Relaxed surfaces of Sr6Ru5O18 (R-3)

Miller indices refer to the conventional cell with roughly a = 5.5 Å, c = 40.4 Å. A slab's termination, or an adsorbate's site, needn't be the most stable one. Unless it was free, the lattice is the bulk crystal's, which may come from another functional.

A (0001) slab (36 O, 10 Ru and 12 Sr atoms), relaxed in r2SCAN:
58
Lattice="5.5714 0 0 -2.7857 4.825 0 0 0 40.699" pbc="T T F"
Sr 0 3.217 8.005
O 4.086 0.538 8.072
O 1.209 1.018 8.072
O 3.062 3.269 8.072
Ru 0 0 8.977
Sr 2.786 1.608 10.013
O -0.265 1.641 10.288
O 1.497 3.775 10.288
O -1.232 4.234 10.288
Ru 0 3.217 11.359
Sr 0 0 12.436
O 1.25 2.185 12.52
O -1.519 2.65 12.52
O 0.269 4.816 12.52
Ru 2.786 1.608 13.611
O 1.516 0.572 14.704
O 4.319 1.027 14.704
O 2.523 3.226 14.704
Sr 0 3.217 14.778
Ru 0 0 15.883
O 0.247 1.596 16.912
O -1.527 3.813 16.912
O 1.28 4.241 16.912
Sr 2.786 1.608 17.146
Ru 0 3.217 18.226
O -1.253 2.219 19.125
O 1.49 2.63 19.125
O -0.237 4.8 19.125
Sr 0 0 19.523
Sr 2.786 1.608 21.176
O 0.238 1.633 21.574
O -1.49 3.803 21.574
O 1.253 4.214 21.574
Ru 0 3.217 22.473
Sr 0 0 23.553
O 2.539 0.012 23.787
O 4.291 2.192 23.787
O 1.527 2.62 23.787
Ru 2.786 1.608 24.816
Sr 0 3.217 25.921
O 4.038 0.581 25.995
O 1.27 1.037 25.995
O 3.049 3.207 25.995
Ru 0 0 27.088
O -0.268 1.618 28.179
O 1.519 3.784 28.179
O -1.251 4.249 28.179
Sr 2.786 1.608 28.262
Ru 0 3.217 29.34
O 1.232 2.2 30.411
O -1.497 2.658 30.411
O 0.265 4.792 30.411
Sr 0 0 30.687
Ru 2.786 1.608 31.722
O 1.576 0.591 32.627
O 4.272 1.07 32.627
O 2.509 3.164 32.627
Sr 0 3.217 32.695
